Relaxed surfaces of Tl8In6Se11 (Cm)

Miller indices refer to the conventional cell with roughly a = 7.2 Å, b = 12.5 Å, c = 16.9 Å, beta = 98.2°. A slab's termination, or an adsorbate's site, needn't be the most stable one. Unless it was free, the lattice is the bulk crystal's, which may come from another functional.

A (112) slab (18 In, 33 Se and 24 Tl atoms), relaxed in r2SCAN+rVV10 with the first 32 atoms held:
75
Lattice="7.1354 0 0 -1.2513 21.8935 0 0 0 29.0364" pbc="T T F"
In 6.786 4.399 11.603
Tl 0.832 20.88 11.581
Se -0.537 17.979 11.906
Se 2.176 4.833 12.059
Se -0.286 11.363 12.143
Tl 5.471 14.896 12.089
Tl 0.903 8.356 12.221
In 2.174 12.148 12.698
Se 6.748 0.317 12.761
Tl 3.67 1.951 12.892
Se 3.353 9.888 13.397
Se 3.092 16.636 13.546
Tl 4.326 6.92 13.89
Se 5.846 4.007 14.023
In 5.647 10.745 14.411
In 2.17 14.316 14.43
Tl 4.65 19.815 14.363
Se 1.816 20.801 14.482
In -0.034 1.787 14.793
Se -0.337 14.904 14.934
Tl 0.606 18.06 15.025
Se -0.289 8.493 15.101
Tl 1.262 5.746 15.324
Se 2.281 2.641 15.691
In 5.619 12.904 16.155
In 3.471 0.396 16.491
Tl 4.653 16.877 16.47
Se 3.284 13.976 16.794
Se 5.997 0.83 16.948
Se 3.535 7.359 17.032
Tl 2.156 10.893 16.978
Tl 4.723 4.353 17.11
Se 3.103 15.269 7.202
Tl 4.208 12.418 7.416
Tl 1.712 19.142 7.562
Se 2.785 4.576 7.876
Tl -0.033 5.772 7.946
Se -0.388 13.909 8.266
In 5.32 16.03 8.271
Se -0.631 20.66 8.655
Tl 0.477 10.847 9.175
Se 2.054 8.279 9.39
Se 6.324 3.076 9.508
In 1.797 14.779 9.459
Tl 2.14 2.327 9.605
In 5.54 18.488 9.555
In 3.221 5.985 9.909
Tl 5.372 0.311 9.985
Se 3.01 12.558 10.222
Tl 4.493 9.649 10.305
Se 3.064 18.98 10.261
Se 5.559 6.685 10.947
In 1.789 16.909 11.26
In 6 8.12 17.545
Tl -0.726 20.14 17.462
Se 2.175 18.119 17.694
Se 0.012 5.89 18.361
Se -0.296 12.596 18.515
Tl 1.074 2.911 18.793
Se 2.658 -0.001 18.959
In 2.439 6.458 19.231
Se 5.991 16.249 19.238
In 5.906 10.245 19.322
Tl 1.911 15.73 19.34
In 2.668 19.645 19.669
Se 3.373 10.929 19.885
Tl 5.155 1.692 19.957
Se 3.43 4.223 19.968
Se 5.046 20.412 20.372
Tl 4.771 13.877 20.459
In -0.644 18.322 20.527
In 1.967 8.837 20.63
Tl 1.281 12.694 21.26
Se -0.077 10.02 21.692
Se 1.556 18.522 21.731
